Relaxed point defects in CdGaON (Pca21)

Each is one defect in a periodic cell, named by the atoms that it adds and removes. Nearby atoms may have rearranged, and its site needn't be the most stable one. Unless it was free, the lattice is the bulk crystal's, which may come from another functional.

Na in place of one Cd atom (Cd39Ga40N40NaO40, charge -1), relaxed in r2SCAN:
160
Lattice="0 13.8405 0 5.8029 6.9203 -10.6944 -11.6058 6.9203 -5.3472" pbc="T T T"
N -2.286 16.664 -14.062
N -5.192 17.942 -14.062
N -2.292 23.572 -14.061
N -5.197 24.852 -14.06
O -2.628 12.788 -13.742
O -5.529 14.889 -13.681
O -2.619 19.717 -13.744
O -5.528 21.803 -13.733
Cd -6.203 12.85 -13.402
Cd -0.421 12.835 -13.365
Cd -3.34 14.853 -13.4
Cd -6.218 19.743 -13.366
Cd -0.408 19.758 -13.359
Cd -3.316 21.766 -13.357
Ga -6.326 16.561 -13.316
Ga -0.526 16.577 -13.312
Ga -3.429 18.026 -13.313
Ga -6.333 23.493 -13.305
Ga -0.526 23.494 -13.309
Ga -3.433 24.943 -13.312
N -0.614 9.734 -11.387
N -3.514 11.02 -11.388
N 2.279 11.025 -11.385
N -6.42 16.672 -11.385
N -0.605 16.659 -11.389
N -3.512 17.948 -11.387
N 2.299 17.948 -11.386
N -6.417 23.573 -11.384
O 2.617 7.971 -11.069
O -6.082 12.787 -11.087
O -0.289 12.794 -11.078
O -3.177 14.894 -11.09
O 2.623 14.879 -11.073
O -6.086 19.718 -11.074
O -0.277 19.715 -11.075
O -3.181 21.808 -11.071
Cd -8.288 12.835 -10.7
Cd -2.503 12.843 -10.704
Cd 3.336 12.818 -10.694
Cd -5.397 14.846 -10.725
Cd 0.412 14.843 -10.693
Cd -8.3 19.761 -10.68
Cd -2.489 19.755 -10.688
Cd 3.351 19.765 -10.688
Cd -5.396 21.765 -10.685
Cd 0.42 21.77 -10.684
Ga -2.377 9.654 -10.633
Ga 3.458 9.658 -10.645
Ga -5.282 11.107 -10.639
Ga 0.522 11.109 -10.637
Ga -8.182 16.581 -10.637
Ga -2.375 16.574 -10.644
Ga 3.429 16.57 -10.64
Ga -5.281 18.03 -10.636
Ga 0.534 18.03 -10.64
Ga -8.184 23.491 -10.631
N -8.1 9.729 -8.712
N -2.298 9.734 -8.711
N 3.505 9.74 -8.714
N -5.198 11.026 -8.716
N 0.6 11.026 -8.714
N -8.102 16.655 -8.713
N -2.299 16.658 -8.72
N 3.507 16.653 -8.716
N 0.605 17.944 -8.718
N -5.201 17.952 -8.712
O 3.171 5.869 -8.398
O -5.527 7.966 -8.4
O 0.274 7.969 -8.399
O -8.427 12.793 -8.414
O -2.631 12.794 -8.415
O 3.173 12.792 -8.407
O -5.53 14.889 -8.422
O 0.271 14.889 -8.41
O -8.441 19.717 -8.404
O -2.625 19.714 -8.403
Cd -3.318 7.924 -8.008
Cd 2.498 7.925 -8.024
Ga -6.334 9.654 -7.961
Ga -0.53 9.655 -7.959
Ga -9.233 11.104 -7.963
Ga -3.432 11.109 -7.963
Ga 2.372 11.104 -7.965
Cd -6.219 12.838 -8.016
Cd -0.42 12.837 -8.019
Cd -9.12 14.843 -8.012
Cd -3.322 14.846 -8.024
Cd 2.486 14.843 -8.02
Ga -6.332 16.573 -7.968
Ga -0.532 16.576 -7.968
Ga -9.237 18.028 -7.959
Ga -3.433 18.028 -7.964
Ga 2.374 18.025 -7.965
Cd -6.235 19.757 -8.005
Cd -0.41 19.755 -8.015
Cd -9.149 21.776 -7.957
N -6.394 9.749 -6.041
N -0.609 9.735 -6.038
N -9.304 11.025 -6.042
N -3.5 11.033 -6.041
N 2.286 11.03 -6.04
N -6.406 16.655 -6.045
N -0.61 16.659 -6.05
N -9.314 17.937 -6.038
N -3.509 17.947 -6.043
N 2.291 17.942 -6.044
O -0.278 5.873 -5.736
O -8.92 7.971 -5.728
O -3.182 7.968 -5.726
O 2.623 7.97 -5.732
O -6.074 12.8 -5.73
O -0.276 12.795 -5.742
O -8.967 14.885 -5.729
O -3.176 14.888 -5.744
O 2.621 14.89 -5.742
O -6.084 19.709 -5.725
Ga 0.525 4.185 -5.289
Cd -2.487 5.914 -5.333
Na -11.138 7.869 -5.286
Cd -5.406 7.923 -5.341
Cd 0.414 7.924 -5.339
Ga -8.17 9.643 -5.295
Ga -2.375 9.655 -5.287
Ga -11.086 11.07 -5.298
Ga -5.267 11.114 -5.289
Ga 0.522 11.112 -5.283
Cd -8.294 12.828 -5.337
Cd -2.478 12.841 -5.329
Cd -11.181 14.842 -5.327
Cd -5.385 14.849 -5.337
Cd 0.41 14.85 -5.334
Ga -8.174 16.577 -5.29
Ga -2.373 16.574 -5.291
Ga -11.094 18.021 -5.294
Ga -5.276 18.028 -5.289
Cd -8.321 19.768 -5.344
N -5.197 4.105 -3.368
N 0.609 4.102 -3.374
N -2.295 9.733 -3.365
N -5.189 11.029 -3.366
N 0.6 11.029 -3.363
N -2.297 16.655 -3.375
O -2.622 5.869 -3.054
O -5.523 7.969 -3.055
O 0.275 7.96 -3.062
O -2.617 12.792 -3.056
O -5.519 14.89 -3.054
O 0.267 14.894 -3.08
Cd -3.311 7.921 -2.662
Cd -3.299 14.845 -2.652
Ga -0.53 2.736 -2.585
Ga -3.428 4.18 -2.61
Cd -0.407 5.9 -2.641
Ga -0.525 9.649 -2.614
Ga -3.422 11.11 -2.611
Cd -0.394 12.852 -2.605
N -0.623 2.849 -0.705
N -0.608 9.706 -0.694
O -0.256 5.882 -0.364
O -0.282 12.753 -0.37

Si in place of one O atom (Cd16Ga16N16O15Si, charge -2), loosely relaxed in r2SCAN:
64
Lattice="-5.8029 -6.9203 5.3472 5.8029 -6.9203 5.3472 -5.8029 6.9203 5.3472" pbc="T T T"
Cd -0.642 -1.342 2.893
N 2.283 -2.811 4.64
N -0.58 -4.122 4.656
N -3.513 -2.84 4.679
N -3.515 4.166 4.681
O -3.072 -5.848 4.755
O 2.642 -5.853 4.992
O -3.19 1.102 4.952
Cd -5.324 -5.975 5.2
O -0.386 -1.133 5.234
Cd 0.456 -5.892 5.438
Ga -2.358 -4.211 5.401
Ga 3.454 -4.16 5.403
Ga -5.288 -2.752 5.422
Cd -2.603 -0.969 5.369
Cd -5.394 1.011 5.351
Ga -2.396 2.789 5.429
Ga -5.294 4.216 5.391
Ga 0.547 -2.774 5.452
N -2.259 -4.099 7.325
N 0.624 -2.843 7.35
N -5.202 -2.698 7.335
N -5.184 4.008 7.304
O 2.964 -8.004 7.628
Si -5.566 -6.133 7.634
O -2.681 -1.039 7.631
O -5.523 1.01 7.626
O -2.459 -8.048 7.663
O 0.352 -5.845 7.701
Cd -0.449 -0.981 7.816
Cd -0.282 -7.913 8.04
Cd 2.654 -5.874 8.016
Ga 2.318 -9.709 8.11
Ga -3.434 -9.641 8.071
Cd -3.187 -5.961 8.132
Ga -0.505 -4.172 8.106
Ga -6.367 -4.051 8.099
Ga -3.433 -2.74 8.083
Cd -6.266 -0.974 8.112
Cd -3.328 0.999 8.068
Ga -6.312 2.666 8.085
N -0.611 -11 9.944
N -0.603 -4.109 10.012
N -6.464 -3.948 10.037
N -3.492 -2.784 10.007
O -0.302 -1.131 10.056
O -0.249 -7.968 10.307
Cd -5.409 -5.925 10.43
O -6.063 -0.989 10.374
O -3.087 -5.869 10.494
Cd -2.463 -7.954 10.693
Ga -2.355 -4.138 10.777
Ga -5.258 -2.691 10.775
Cd -2.388 -0.979 10.753
Cd -8.311 -0.935 10.759
N -2.331 -10.887 12.654
N -8.142 -4.129 12.687
N -2.263 -4.051 12.692
N -5.207 -2.851 12.674
O -5.562 -5.839 12.84
O -2.634 -7.939 12.973
Cd -3.366 -5.895 13.192
Ga -6.365 -4.191 13.378
Ga -3.457 -9.59 13.461

Si in place of one O atom (Cd16Ga16N16O15Si, atomic moments summing to 1.2 μB), relaxed in r2SCAN:
64
Lattice="-5.8029 -6.9203 5.3472 5.8029 -6.9203 5.3472 -5.8029 6.9203 5.3472" pbc="T T T"
Cd -0.664 -1.342 2.881
N 2.284 -2.801 4.641
N -0.583 -4.099 4.65
N -3.515 -2.848 4.673
N -3.505 4.155 4.674
O -3.086 -5.868 4.818
O -3.181 1.076 4.94
Cd -5.321 -5.961 4.999
O 2.631 -5.859 5.004
O -0.352 -1.068 5.116
Cd -5.387 1.016 5.339
Cd 0.424 -5.904 5.404
Ga -2.354 -4.206 5.406
Ga 3.42 -4.163 5.41
Ga -5.282 -2.756 5.422
Ga 0.545 -2.747 5.437
Cd -2.604 -0.985 5.383
Ga -2.412 2.756 5.424
Ga -5.28 4.216 5.397
N -2.26 -4.102 7.326
N -5.21 -2.782 7.342
N 0.593 -2.796 7.338
N -5.179 4.071 7.316
O 3.016 -7.992 7.645
Si -5.52 -6.075 7.569
O -2.701 -1.051 7.639
O -5.508 1.036 7.615
O -2.445 -8.047 7.664
O 0.318 -5.843 7.67
Cd -0.491 -0.991 7.883
Cd 2.567 -5.876 8.009
Ga 2.324 -9.709 8.103
Ga -3.414 -9.634 8.077
Cd -0.274 -7.912 8.06
Cd -3.138 -5.98 8.105
Ga -0.507 -4.165 8.097
Ga -6.476 -3.999 8.122
Ga -3.432 -2.765 8.09
Cd -6.223 -0.964 8.059
Cd -3.321 1.002 8.082
Ga -6.303 2.684 8.083
N -0.627 -11.007 9.975
N -0.592 -4.094 10.007
N -6.442 -4.039 10.039
N -3.496 -2.809 10.006
O -0.301 -1.09 10.161
O -0.239 -7.973 10.336
O -6.053 -1.027 10.321
O -3.114 -5.87 10.438
Cd -5.372 -5.908 10.608
Cd -2.452 -7.951 10.695
Cd -2.452 -0.992 10.732
Ga -2.347 -4.15 10.768
Ga -5.253 -2.706 10.764
Cd -8.273 -0.967 10.756
N -2.387 -10.902 12.662
N -8.135 -4.129 12.681
N -2.255 -4.051 12.682
N -5.208 -2.851 12.667
O -2.608 -7.943 12.973
O -5.53 -5.856 12.982
Cd -3.286 -5.901 13.235
Ga -6.37 -4.175 13.391
Ga -3.483 -9.563 13.455

Si in place of one O atom (Cd16Ga16N16O15Si, charge +2), loosely relaxed in r2SCAN:
64
Lattice="-5.8029 -6.9203 5.3472 5.8029 -6.9203 5.3472 -5.8029 6.9203 5.3472" pbc="T T T"
Cd -0.492 -0.631 2.507
N -0.522 -4.08 4.587
N -3.532 -2.73 4.576
N 2.303 -2.75 4.598
N -3.56 4.139 4.683
O -0.277 -1.019 4.934
O -3.262 1.101 4.864
O 2.596 -5.847 4.976
Ga -2.229 -3.899 5.236
Cd -2.517 -0.891 5.227
Cd 0.383 -5.928 5.311
Ga 3.381 -4.152 5.387
Ga -5.223 -2.905 5.433
Ga 0.558 -2.681 5.374
Cd -5.422 0.964 5.361
Ga -2.439 2.742 5.371
Ga -5.336 4.175 5.395
O -3.385 -5.627 5.513
O -5.971 -1.188 5.715
Si -3.605 -4.997 7.085
N -2.21 -3.956 7.212
N -4.847 -3.716 7.193
N 0.612 -2.83 7.294
N -2.34 2.757 7.282
N -5.256 4.285 7.313
O -2.788 -1.029 7.539
O -2.473 -8.138 7.583
O 3.067 -7.925 7.603
O 0.245 -5.891 7.596
O -5.536 1.159 7.617
Cd -0.358 -7.919 7.949
Cd 2.454 -5.847 7.941
Cd -0.531 -1.07 7.903
O -8.442 -0.995 7.865
Ga -3.458 -9.7 8.008
Ga 2.327 -9.611 8.009
Cd -6.213 -0.907 7.995
Ga -6.315 2.852 8.02
Ga -6.439 -4.549 8.063
Ga -0.502 -4.208 8.064
Ga -3.375 -2.677 8.136
Cd -3.362 1.016 8.052
Cd -3.722 -6.727 8.72
N -0.664 -10.998 9.962
N -6.459 -4.154 9.955
N -0.647 -4.165 9.976
N -3.539 -2.853 9.996
O -0.415 -1.161 10.154
O -6.106 -1.076 10.185
Cd 0.103 -12.964 10.467
Ga -5.334 -2.771 10.684
Cd -2.578 -1.007 10.728
Cd -8.353 -0.939 10.697
O -3.211 -5.987 10.757
Ga -2.393 -4.221 10.767
Cd -2.379 -8.089 10.95
Cd -5.536 -5.897 10.883
N -2.303 -10.909 12.636
N -5.243 -2.841 12.617
N -2.302 -4.039 12.686
O -5.58 -5.896 13.156
Cd -3.346 -5.869 13.208
Ga -6.404 -4.157 13.401
Ga -3.464 -9.624 13.482

Si in place of one O atom (Cd16Ga16N16O15Si, charge +4), relaxed in r2SCAN:
64
Lattice="-5.8029 -6.9203 5.3472 5.8029 -6.9203 5.3472 -5.8029 6.9203 5.3472" pbc="T T T"
Si 0.622 -1.123 1.767
Ga 2.362 -2.889 2.773
Cd -0.951 -0.019 3.315
N -0.609 -4.037 4.637
N -3.547 -2.844 4.641
N 2.29 -2.782 4.647
N -3.422 4.052 4.619
O -3.074 1.007 4.837
O -3.109 -5.877 4.961
O 2.63 -5.867 5.013
Cd -5.289 -5.801 4.986
Cd 0.384 -5.89 5.256
O -0.351 -0.951 5.292
Ga -5.159 3.947 5.295
Ga -2.37 -4.164 5.389
Ga 3.413 -4.18 5.407
Ga -5.293 -2.715 5.399
Ga 0.507 -2.68 5.395
Cd -5.325 0.972 5.356
Ga -2.316 2.673 5.375
Cd -2.647 -1.064 5.475
O -5.736 5.92 5.53
O -3.511 -7.866 7.346
N -2.326 -4.034 7.304
N -5.183 -2.772 7.323
N 0.618 -2.821 7.328
N -5.201 4.077 7.281
O 0.101 -5.865 7.531
O -5.502 1.147 7.614
O 3.04 -7.89 7.678
O -2.632 -1.01 7.721
Cd -0.433 -0.982 7.785
Cd 2.267 -5.814 7.919
Cd -0.197 -7.911 8.02
Ga -0.563 -4.152 8.032
Cd -6.16 -0.889 8.002
Ga 2.376 -9.631 8.085
Cd -3.155 -5.838 8.073
Ga -6.441 -3.876 8.133
Ga -3.426 -2.69 8.126
Cd -3.307 1.017 8.099
Ga -6.386 2.787 8.088
N -0.598 -4.156 9.949
N -0.649 -10.969 10.002
N -6.327 -4.171 9.988
N -3.445 -2.775 10.025
O -0.27 -7.952 10.264
O -3.111 -5.868 10.282
O -6.048 -1.063 10.283
Cd -8.227 -1.014 10.567
Cd -2.452 -7.93 10.724
Ga -5.218 -2.713 10.743
Ga -2.34 -4.164 10.755
Cd -2.448 -0.974 10.799
Cd -5.211 -5.843 10.924
N -8.081 -4.112 12.638
N -5.202 -2.835 12.648
N -2.3 -11.022 12.665
N -2.308 -4.064 12.654
O -2.581 -7.978 12.991
O -5.476 -5.854 13.189
Ga -3.436 -9.629 13.405
Cd -3.183 -5.914 13.361
Ga -6.345 -4.14 13.434

Si in place of one O atom (Cd16Ga16N16O15Si, charge -1, atomic moments summing to 0.6 μB), relaxed in r2SCAN:
64
Lattice="-5.8029 -6.9203 5.3472 5.8029 -6.9203 5.3472 -5.8029 6.9203 5.3472" pbc="T T T"
Cd -0.659 -1.341 2.942
N 2.274 -2.803 4.635
N -0.579 -4.12 4.654
N -3.513 -2.843 4.665
N -3.503 4.153 4.68
O -3.096 -5.857 4.803
O -3.189 1.082 4.941
O 2.644 -5.859 4.988
Cd -5.323 -5.918 5.186
O -0.39 -1.126 5.251
Cd -5.394 1.021 5.336
Cd 0.448 -5.908 5.417
Ga -2.355 -4.206 5.402
Ga 3.43 -4.157 5.391
Ga -5.285 -2.734 5.404
Cd -2.611 -0.981 5.393
Ga -2.395 2.759 5.411
Ga -5.283 4.224 5.404
Ga 0.542 -2.77 5.462
N -2.258 -4.099 7.323
N -5.199 -2.701 7.32
N -5.192 4.049 7.314
N 0.612 -2.826 7.361
O -2.459 -8.045 7.647
O 2.987 -8.01 7.612
O -5.506 1.033 7.613
Si -5.565 -6.12 7.704
O 0.338 -5.846 7.682
O -2.677 -1.043 7.654
Cd -0.454 -0.983 7.872
Cd -0.28 -7.918 8.026
Cd 2.622 -5.887 8.006
Ga 2.319 -9.713 8.093
Ga -3.431 -9.635 8.066
Cd -3.158 -5.972 8.114
Ga -0.506 -4.171 8.104
Ga -6.419 -3.993 8.05
Ga -3.431 -2.751 8.08
Cd -6.244 -0.947 8.082
Cd -3.316 1.005 8.064
Ga -6.308 2.679 8.081
N -0.621 -10.992 9.952
N -0.599 -4.086 10.011
N -6.443 -4.015 9.99
N -3.491 -2.806 9.999
O -0.27 -1.065 10.154
O -0.249 -7.958 10.295
O -6.057 -1.023 10.342
Cd -5.396 -5.95 10.524
O -3.098 -5.875 10.464
Cd -2.459 -7.956 10.697
Cd -8.291 -0.953 10.744
Cd -2.416 -0.995 10.729
Ga -2.351 -4.152 10.775
Ga -5.251 -2.715 10.752
N -2.365 -10.894 12.642
N -8.133 -4.123 12.67
N -2.263 -4.066 12.689
N -5.211 -2.861 12.653
O -5.552 -5.847 12.885
O -2.623 -7.942 12.979
Cd -3.347 -5.902 13.225
Ga -6.365 -4.19 13.38
Ga -3.468 -9.584 13.461

Si in place of one O atom (Cd16Ga16N16O15Si, charge +1, atomic moments summing to 0.6 μB), loosely relaxed in r2SCAN:
64
Lattice="-5.8029 -6.9203 5.3472 5.8029 -6.9203 5.3472 -5.8029 6.9203 5.3472" pbc="T T T"
Cd -0.655 -1.436 3.129
Cd -5.087 -5.635 4.696
N -0.568 -4.064 4.677
N -3.529 -2.878 4.661
N 2.284 -2.796 4.671
O -2.949 -5.873 4.76
O -3.222 1.092 4.932
O 2.626 -5.866 4.974
O -0.366 -1.039 5.286
Cd 0.408 -5.918 5.392
Ga -2.325 -4.188 5.431
Ga 3.403 -4.174 5.419
Ga -5.298 -2.709 5.421
Cd -2.7 -0.97 5.373
Cd -5.419 1.113 5.364
Ga -2.398 2.753 5.371
Ga 0.573 -2.754 5.498
Ga -5.235 4.274 5.533
O -5.965 6.239 5.654
Si -5.658 -6.487 7.033
N 3.378 -4.039 7.324
N -5.22 -2.888 7.327
N -2.346 2.778 7.284
N -2.291 -4.149 7.352
N 0.578 -2.77 7.405
N -5.178 4.033 7.41
O -2.711 -1.064 7.639
O -5.548 0.987 7.639
O -2.436 -8.071 7.73
O 3.077 -8.022 7.691
O 0.285 -5.82 7.675
Cd -0.517 -0.947 7.751
Cd -3.337 -6.026 7.972
Cd 2.514 -5.921 8.008
Ga -6.463 -4.207 7.989
Cd -6.222 -1.057 8.039
Ga -3.404 -9.664 8.109
Ga 2.32 -9.732 8.082
Cd -0.26 -7.903 8.056
Ga -0.536 -4.151 8.125
Ga -3.445 -2.787 8.081
Cd -3.35 1.003 8.058
Ga -6.316 2.646 8.109
N -0.68 -10.901 9.926
N -6.417 -4.132 9.934
N -0.588 -3.934 10.034
N -3.488 -2.772 9.997
N -9.312 -2.716 10.047
O -0.186 -7.902 10.344
O -3.123 -5.834 10.311
O -6.056 -1.048 10.296
Cd -2.414 -7.924 10.598
Cd -5.342 -5.904 10.644
Ga -2.356 -4.125 10.747
Ga -5.273 -2.736 10.697
Cd -8.237 -0.962 10.82
Cd -2.489 -0.977 10.765
N -5.206 -2.845 12.612
N -2.259 -4.076 12.666
O -2.596 -8.001 12.889
Cd -3.164 -5.974 13.143
O -5.497 -5.84 13.072
Ga -6.408 -4.113 13.344
Ga -3.469 -9.581 13.473

Si in place of one O atom (Cd16Ga16N16O15Si, charge +3, atomic moments summing to 0.6 μB), loosely relaxed in r2SCAN:
64
Lattice="-5.8029 -6.9203 5.3472 5.8029 -6.9203 5.3472 -5.8029 6.9203 5.3472" pbc="T T T"
Cd -0.529 -0.879 2.545
N -0.53 -4.089 4.595
N 2.305 -2.75 4.609
N -3.508 -2.719 4.59
N -3.56 4.152 4.672
O -0.256 -1.012 4.916
O -3.239 1.111 4.873
O 2.619 -5.832 4.982
Cd 0.407 -5.924 5.327
Ga -2.233 -3.919 5.257
Cd -2.508 -0.882 5.26
Ga 3.4 -4.141 5.376
Ga -5.217 -2.861 5.408
Ga 0.558 -2.693 5.375
Cd -5.41 0.973 5.353
Ga -2.455 2.762 5.387
Ga -5.331 4.157 5.387
O -3.427 -5.626 5.511
O -5.98 -1.166 5.708
Si -3.69 -5.002 7.066
N -2.258 -4.027 7.246
N -4.868 -3.667 7.189
N 0.586 -2.845 7.291
N -2.326 2.769 7.288
N -5.224 4.197 7.301
O -2.512 -8.091 7.611
O 3.092 -7.92 7.593
O 0.275 -5.891 7.609
O -2.755 -1.037 7.553
O -5.51 1.142 7.616
O -8.466 -1.004 7.82
Cd -0.516 -1.078 7.922
Ga -3.44 -9.702 8.024
Ga 2.341 -9.609 8.022
Cd -0.391 -7.895 7.966
Cd 2.48 -5.849 7.961
Cd -6.244 -0.871 7.997
Ga -6.316 2.802 8.027
Ga -6.454 -4.209 8.129
Ga -0.514 -4.233 8.066
Ga -3.36 -2.677 8.148
Cd -3.342 1.016 8.054
Cd -3.893 -6.762 8.7
N -0.647 -10.98 9.96
N -0.652 -4.162 9.972
N -6.46 -4.101 9.995
N -3.547 -2.839 10.002
O -6.121 -1.055 10.192
O -0.403 -1.148 10.201
Cd 0.128 -12.954 10.331
O -3.236 -5.963 10.682
Ga -5.322 -2.719 10.725
Cd -2.582 -0.994 10.706
Cd -8.362 -0.935 10.715
Ga -2.399 -4.215 10.756
Cd -2.384 -8.045 10.897
Cd -5.557 -5.877 10.883
N -2.301 -10.909 12.638
N -5.233 -2.803 12.644
N -2.301 -4.044 12.681
O -5.583 -5.885 13.146
Cd -3.345 -5.875 13.17
Ga -6.395 -4.13 13.397
Ga -3.497 -9.615 13.472

Li in place of one Cd atom (Cd15Ga16LiN16O16, charge +1), loosely relaxed in r2SCAN:
64
Lattice="-5.8029 -6.9203 5.3472 5.8029 -6.9203 5.3472 -5.8029 6.9203 5.3472" pbc="T T T"
Cd -0.513 -1.188 2.649
N -0.628 -4.104 4.683
N -3.5 -2.812 4.665
N 2.283 -2.805 4.664
N -3.479 4.059 4.689
O 2.582 -5.872 4.937
O -0.259 -1.026 4.867
O -3.178 -5.912 4.954
O -3.165 1.027 5.048
Li -5.043 -6.333 5.109
Cd 0.394 -5.925 5.386
Ga -2.423 -4.234 5.412
Ga 0.509 -2.719 5.409
Cd -2.45 -1.027 5.406
Cd -5.403 0.983 5.358
Ga -2.309 2.701 5.409
Ga -5.254 4.154 5.425
Ga 3.312 -4.208 5.461
Ga -5.229 -2.638 5.455
O -5.943 -5.068 6.07
N -2.338 -4.092 7.341
N 0.562 -2.786 7.33
N -5.15 4.042 7.341
N 3.378 -4.09 7.36
N -5.194 -2.652 7.366
O 3.146 -7.947 7.649
O -5.52 1.042 7.642
O -2.638 -7.987 7.65
O 0.231 -5.878 7.657
O -2.592 -1.049 7.672
Cd -0.389 -7.978 7.949
Ga -6.406 -4.032 7.871
Cd -3.312 1 8.001
Ga -3.398 -9.683 8.101
Ga 2.372 -9.666 8.097
Cd -3.075 -5.953 8.086
Cd 2.44 -5.911 8.119
Ga -0.541 -4.171 8.083
Ga -3.439 -2.703 8.127
Ga -6.315 2.699 8.116
Cd -0.422 -1.023 8.168
Cd -6.255 -0.938 8.173
N -6.36 -4.183 9.857
N -0.599 -4.115 10.001
N -3.482 -2.79 10.043
O -0.293 -7.971 10.231
N -0.606 -11.054 10.293
O -3.172 -5.87 10.331
O -6.084 -1.101 10.442
O -0.191 -1.052 10.424
Cd -8.32 -1.019 10.712
Cd -2.419 -0.954 10.702
Cd -2.473 -7.943 10.753
Cd -5.372 -5.932 10.777
Ga -2.355 -4.17 10.774
Ga -5.259 -2.807 10.76
N -8.006 -4.116 12.724
N -2.265 -4.085 12.689
N -5.2 -2.927 12.714
O -2.637 -7.977 13.017
O -5.484 -5.932 13.064
Cd -3.261 -5.905 13.397
Ga -3.491 -9.631 13.471
Ga -6.273 -4.298 13.563

Li in place of one Cd atom (Cd15Ga16LiN16O16, atomic moments summing to 0.7 μB), loosely relaxed in r2SCAN:
64
Lattice="-5.8029 -6.9203 5.3472 5.8029 -6.9203 5.3472 -5.8029 6.9203 5.3472" pbc="T T T"
Cd -0.385 -0.96 2.593
N -0.623 -4.115 4.649
N -3.504 -2.793 4.641
N 2.306 -2.823 4.646
N -3.5 4.105 4.65
O 2.621 -5.875 4.943
O -0.245 -1.052 4.897
O -3.307 -5.838 5.021
O -3.17 1.051 4.975
Cd -5.397 1.014 5.335
Cd 0.411 -5.922 5.353
Ga -2.406 -4.196 5.408
Ga 3.391 -4.211 5.427
Ga -5.244 -2.702 5.415
Ga 0.515 -2.736 5.4
Cd -2.436 -1.004 5.35
Ga -2.361 2.742 5.392
Ga -5.275 4.219 5.405
Li -5.248 -6.102 5.511
N -2.302 -4.086 7.324
N -5.198 -2.804 7.323
N 0.597 -2.801 7.32
N -5.195 4.093 7.326
O -5.55 -5.84 7.49
O -2.638 -7.965 7.635
O 3.183 -7.961 7.623
O 0.277 -5.861 7.641
O -2.598 -1.043 7.634
O -5.534 1.045 7.621
Cd -3.37 -5.901 7.947
Cd -0.436 -7.912 8.004
Cd 2.487 -5.921 8.038
Ga -6.323 -4.207 8.048
Cd -6.244 -1 8.025
Cd -3.328 0.996 8.002
Ga -3.431 -9.65 8.071
Ga 2.383 -9.635 8.07
Ga -0.542 -4.175 8.077
Ga -3.425 -2.715 8.082
Cd -0.384 -0.988 8.112
Ga -6.343 2.732 8.073
N -0.654 -10.947 9.961
N -6.396 -4.108 9.981
N -0.609 -4.078 9.997
N -3.505 -2.779 10.005
O -3.175 -5.85 10.249
O -0.297 -7.978 10.296
O -6.119 -1.043 10.311
O -0.196 -0.969 10.366
Cd -2.519 -7.892 10.694
Cd -5.371 -5.928 10.67
Ga -2.383 -4.179 10.747
Ga -5.281 -2.713 10.737
Cd -8.355 -0.954 10.688
Cd -2.406 -0.987 10.689
N -2.304 -11.021 12.676
N -8.089 -4.102 12.678
N -2.312 -4.113 12.67
N -5.198 -2.81 12.672
O -5.528 -5.877 12.934
O -2.648 -7.952 12.978
Ga -3.439 -9.645 13.423
Ga -6.304 -4.224 13.361
Cd -3.348 -5.897 13.457
